Relaxed point defects in Hf5ZrN5 (C2/m)

Each is one defect in a periodic cell, named by the atoms that it adds and removes. Nearby atoms may have rearranged, and its site needn't be the most stable one. Unless it was free, the lattice is the bulk crystal's, which may come from another functional.

Pt in place of one Hf atom (Hf29N30PtZr6), relaxed in r2SCAN:
66
Lattice="-3.0138 6.8659 -6.0435 -6.0276 0 -12.0871 -10.1001 0 -0.0016" pbc="T T T"
N -11.163 6.801 -17.095
Hf -16.197 6.859 -17.112
Hf -18.103 4.605 -16.063
N -13.032 4.569 -16.102
Hf -13.133 6.854 -16.079
N -18.049 6.804 -15.984
Zr -15.104 4.551 -15.127
N -10.047 4.588 -15.141
N -15.133 6.855 -15.089
Zr -10.042 6.855 -15.107
N -7.066 4.53 -14.106
Hf -12.079 4.572 -14.106
N -12.13 6.853 -14.13
Hf -6.995 6.842 -14.011
Hf -14.001 2.279 -13.126
N -9.023 2.265 -13.091
N -14.093 4.528 -13.088
Hf -9.039 4.56 -13.097
Hf -14.069 6.84 -13.091
N -9.02 6.856 -13.084
Pt -16.124 1.091 -12.087
Hf -11.074 2.289 -12.086
Hf -16.124 4.511 -12.088
Hf -11.074 6.838 -12.087
N -13.125 2.265 -11.082
N -8.055 4.528 -11.085
Hf -13.109 4.56 -11.076
Hf -8.079 6.84 -11.082
N -13.127 6.856 -11.089
Hf -8.147 2.278 -11.047
Hf -15.152 6.842 -10.163
N -15.081 4.529 -10.067
Hf -10.069 4.572 -10.067
N -10.055 2.261 -10.044
Hf -4.975 2.264 -9.974
N -10.017 6.853 -10.043
Zr -12.082 2.284 -9.056
N -7.042 2.27 -9.066
Zr -12.105 6.855 -9.066
N -7.014 6.855 -9.084
N -12.101 4.588 -9.032
Zr -7.044 4.551 -9.046
N -4.098 6.804 -8.19
Hf -9.078 2.266 -8.053
N -9.116 4.569 -8.071
Hf -4.045 4.605 -8.11
Hf -9.014 6.855 -8.094
N -4.046 2.287 -8.024
Hf -11.022 4.605 -7.07
N -10.984 6.801 -7.078
Hf -5.951 6.859 -7.061
N -11.071 2.296 -7.039
Hf -6.026 2.279 -7.031
N -5.993 4.59 -7.025
Hf -13.11 2.348 -6.044
Hf -8.06 4.559 -6.043
Hf -10.095 2.279 -5.056
N -10.127 4.59 -5.061
N -5.049 2.296 -5.047
Hf -5.098 4.606 -5.016
N -12.075 2.287 -4.062
Hf -7.042 2.266 -4.033
N -9.078 2.27 -3.02
Zr -4.039 2.284 -3.029
Hf -11.145 2.264 -2.112
N -6.065 2.26 -2.042
